Relaxed structures: Fm-3m CaF2(111) on I41/amd YPO4(100)

6 cells of CaF2(111) on 2 of YPO4(100), with [1-21] along [010]; the film is strained by +4.6% and +3.2% in the plane and −3.6% along its normal. The learned potential PET-MAD placed the film on the substrate, for up to three pairs of terminations. DFT then relaxed up to 6 Å on each side of the interface, with the rest of the substrate held and the rest of the film rigid, and the same atoms of each slab alone.

The strained slab of Fm-3m CaF2(111) alone (36 Ca and 72 F atoms), relaxed in r2SCAN+rVV10:
108
Lattice="0 6.8611 0 -12.0437 0 0 0 0 30.24" pbc="T T F"
F -11.095 3.358 6.864
F -7.077 3.357 6.865
F -3.064 3.355 6.863
F -9.087 6.789 6.864
F -5.072 6.789 6.862
F -1.057 6.789 6.863
Ca -9.088 2.206 7.583
Ca -5.073 2.205 7.581
Ca -1.059 2.206 7.581
Ca -11.095 5.637 7.582
Ca -7.08 5.637 7.582
Ca -3.066 5.636 7.583
F -11.092 1.064 8.31
F -7.081 1.065 8.31
F -3.065 1.063 8.31
F -9.086 4.497 8.31
F -5.071 4.496 8.309
F -1.059 4.496 8.309
F -9.088 2.196 9.863
F -5.074 2.196 9.862
F -1.059 2.196 9.862
F -11.095 5.626 9.863
F -7.08 5.626 9.863
F -3.066 5.626 9.864
Ca -11.096 1.052 10.591
Ca -7.081 1.052 10.591
Ca -3.067 1.051 10.591
Ca -9.089 4.482 10.591
Ca -5.074 4.481 10.591
Ca -1.059 4.482 10.591
F -11.096 3.338 11.31
F -7.081 3.338 11.31
F -3.067 3.338 11.31
F -9.088 6.769 11.309
F -5.074 6.77 11.31
F -1.059 6.77 11.31
F -11.097 1.04 12.895
F -7.082 1.04 12.895
F -3.068 1.04 12.895
F -9.09 4.471 12.895
F -5.075 4.471 12.895
F -1.061 4.471 12.895
Ca -11.098 3.328 13.611
Ca -7.083 3.328 13.611
Ca -3.068 3.328 13.611
Ca -9.09 6.758 13.611
Ca -5.076 6.758 13.611
Ca -1.061 6.758 13.611
F -9.09 2.184 14.329
F -5.075 2.184 14.329
F -1.061 2.184 14.329
F -11.097 5.615 14.329
F -7.082 5.615 14.329
F -3.068 5.615 14.329
F -11.097 3.327 15.915
F -7.082 3.327 15.915
F -3.068 3.327 15.915
F -9.09 6.758 15.915
F -5.075 6.758 15.915
F -1.061 6.758 15.915
Ca -9.09 2.184 16.632
Ca -5.076 2.184 16.632
Ca -1.061 2.184 16.632
Ca -11.098 5.615 16.632
Ca -7.083 5.615 16.632
Ca -3.068 5.615 16.632
F -11.097 1.041 17.349
F -7.082 1.041 17.349
F -3.068 1.041 17.349
F -9.09 4.471 17.349
F -5.075 4.471 17.349
F -1.061 4.471 17.349
F -9.089 2.172 18.936
F -5.074 2.172 18.936
F -1.06 2.172 18.936
F -11.096 5.603 18.936
F -7.081 5.603 18.936
F -3.067 5.603 18.936
Ca -11.101 1.029 19.657
Ca -7.087 1.029 19.657
Ca -3.072 1.029 19.657
Ca -9.094 4.459 19.657
Ca -5.079 4.459 19.657
Ca -1.065 4.459 19.657
F -11.094 3.315 20.382
F -7.08 3.315 20.382
F -3.065 3.315 20.382
F -9.087 6.746 20.382
F -5.072 6.746 20.382
F -1.058 6.746 20.382
F -11.091 1.013 21.936
F -7.077 1.013 21.936
F -3.062 1.013 21.936
F -9.084 4.444 21.936
F -5.069 4.444 21.936
F -1.055 4.444 21.936
Ca -11.095 3.3 22.669
Ca -7.08 3.3 22.669
Ca -3.066 3.3 22.669
Ca -9.087 6.73 22.669
Ca -5.073 6.73 22.669
Ca -1.058 6.73 22.669
F -9.082 2.153 23.407
F -5.068 2.153 23.407
F -1.053 2.153 23.407
F -11.09 5.584 23.407
F -7.075 5.584 23.407
F -3.061 5.584 23.407
